Relaxed surfaces of Cu2BeSiSeTe3 (P1)

Miller indices refer to the conventional cell with roughly a = 5.8 Å, b = 5.8 Å, c = 7.0 Å, alpha = 65.5°, beta = 65.5°, gamma = 90.0°. A slab's termination, or an adsorbate's site, needn't be the most stable one. Unless it was free, the lattice is the bulk crystal's, which may come from another functional.

A (101) slab (3 Be, 6 Cu, 3 Se, 3 Si and 9 Te atoms), relaxed in r2SCAN with the first 10 atoms held:
24
Lattice="5.7764 0 0 -2.8112 6.3348 0 0 0 28.9734" pbc="T T F"
Te 1.548 5.709 11.512
Cu 3.009 3.725 12.296
Te 1.438 1.767 12.787
Cu 0.025 6.113 13.54
Se -1.4 4.281 14.236
Si -0.019 2.45 14.748
Te 4.409 0.411 15.443
Be 3.062 4.867 15.977
Te 1.532 3.069 16.678
Cu 2.993 1.085 17.461
Te 1.011 4.395 7.286
Cu 2.954 5.577 8.106
Cu 2.539 2.914 8.641
Se 1.501 0.641 9.097
Si 0.064 5.102 9.54
Te -1.342 3.079 10.256
Be 0.117 1.164 10.837
Te -1.396 5.449 17.944
Cu 0.105 3.554 18.796
Se 4.437 1.662 19.274
Si 2.929 6.119 19.946
Be 2.702 2.062 20.501
Te 1.584 4.143 20.786
Te 1.458 0.499 21.772

A (101) slab (6 Be, 12 Cu, 6 Se, 6 Si and 18 Te atoms), relaxed in r2SCAN with the first 22 atoms held:
48
Lattice="5.7764 0 0 0.1539 12.6697 0 0 0 29.757" pbc="T T F"
Te 1.548 5.709 11.512
Te 4.514 12.044 11.512
Cu 3.009 3.725 12.296
Cu 0.198 10.06 12.296
Te 1.438 1.767 12.787
Te 4.403 8.102 12.787
Cu 5.801 6.113 13.54
Cu 2.99 12.447 13.54
Se 4.376 4.281 14.236
Se 1.565 10.615 14.236
Si 5.757 2.45 14.748
Si 2.946 8.785 14.748
Te 4.409 0.411 15.443
Te 1.598 6.746 15.443
Be 3.062 4.867 15.977
Be 0.251 11.202 15.977
Te 1.532 3.069 16.678
Te 4.498 9.404 16.678
Cu 2.993 1.085 17.461
Cu 0.182 7.42 17.461
Te 4.387 5.461 17.952
Te 1.576 11.796 17.952
Te 1.209 4.544 7.411
Te 4.08 10.74 7.411
Cu 0.487 11.321 8.472
Cu 2.482 2.849 8.702
Cu 5.426 9.005 8.777
Se 1.466 0.621 9.103
Se 4.365 6.893 9.054
Si 5.837 5.126 9.469
Si 2.975 11.429 9.544
Te 4.433 3.091 10.259
Te 1.633 9.38 10.299
Be 0.075 1.187 10.794
Be 3.104 7.416 10.762
Cu 0.119 3.571 18.769
Cu 3.121 9.839 18.758
Se 4.397 1.715 19.304
Se 1.648 7.966 19.293
Si 2.945 6.085 19.937
Si 5.865 12.503 19.917
Be 5.634 8.24 20.402
Be 2.688 2.149 20.528
Cu 2.357 11.32 20.478
Te 1.535 4.185 20.82
Te 4.696 10.428 20.885
Te 1.408 0.581 21.846
Te 4.399 6.827 21.802

A (100) slab (3 Be, 6 Cu, 3 Se, 3 Si and 9 Te atoms), relaxed in r2SCAN with the first 10 atoms held:
24
Lattice="5.7764 0 0 -2.8273 6.3507 0 0 0 29.041" pbc="T T F"
Cu 0.044 2.753 11.605
Se 1.411 4.655 12.283
Be 2.925 0.061 12.818
Te 4.249 2.013 13.484
Si 2.792 4.006 14.069
Te -1.433 5.936 14.689
Cu -0.129 1.469 15.54
Te 1.444 3.386 16.133
Cu 0.028 5.419 16.758
Se 4.222 0.97 17.435
Se 1.477 2.063 7.288
Te 1.448 5.786 8.122
Be 0.451 3.635 8.306
Si 2.817 1.327 8.923
Te 4.297 3.304 9.643
Cu 2.738 5.234 10.26
Te 1.462 0.699 11.001
Be 2.917 2.721 17.941
Te -1.558 4.726 18.63
Si 5.541 0.347 19.267
Te 1.32 2.299 19.809
Cu 0.243 4.587 20.336
Cu 2.707 0.695 20.978
Te 1.932 5.966 21.602

A (011) slab (3 Be, 6 Cu, 3 Se, 3 Si and 9 Te atoms), relaxed in r2SCAN with the first 10 atoms held:
24
Lattice="5.8015 0 0 2.8755 6.3059 0 0 0 29.1769" pbc="T T F"
Cu 5.831 5.132 11.713
Te 1.462 0.816 12.297
Be 2.788 2.751 12.971
Se 7.303 4.513 13.556
Si 5.712 0.076 14.169
Te 4.273 2.068 14.798
Cu 5.844 3.973 15.414
Te 4.218 5.799 16.2
Cu 2.94 1.409 16.88
Te 7.247 3.398 17.464
Te 4.235 4.563 7.104
Se 1.502 1.973 8.323
Be 5.281 6.302 8.343
Si 2.827 3.766 8.963
Te 7.197 5.783 9.677
Cu 5.893 1.419 10.189
Te 4.233 3.212 11.051
Be 2.797 5.317 18.125
Se 4.423 0.805 18.692
Si 5.734 2.642 19.353
Te 4.359 4.711 19.975
Cu 2.669 0.736 20.242
Cu 2.769 3.245 21.063
Te 0.868 1.884 21.604

A (111) slab (3 Be, 6 Cu, 3 Se, 3 Si and 9 Te atoms), relaxed in r2SCAN with the first 8 atoms held:
24
Lattice="6.9517 0 0 -2.1605 6.6524 0 0 0 24.6195" pbc="T T F"
Si 2.524 3.275 11.217
Te 0.111 2.492 11.251
Te 2.506 5.811 11.373
Cu -2.013 6.591 11.407
Te 3.656 2.361 13.315
Cu -0.955 3.417 13.369
Se -0.831 5.837 13.402
Be 1.308 6.558 13.364
Te 2.421 5.64 6.695
Te -0.166 2.445 7.183
Cu 2.093 3.417 7.815
Si 6.261 0.151 8.083
Cu 3.978 0.011 9.012
Te -0.849 5.781 9.246
Se 3.701 2.54 9.324
Be 5.845 3.349 9.259
Te 2.558 5.741 15.297
Si -1.995 6.612 15.306
Te 0.23 2.499 15.454
Cu 2.76 3.162 15.657
Cu 3.296 0.416 16.895
Be 5.465 3.359 16.885
Te -0.993 5.721 17.41
Se 3.753 2.532 17.706
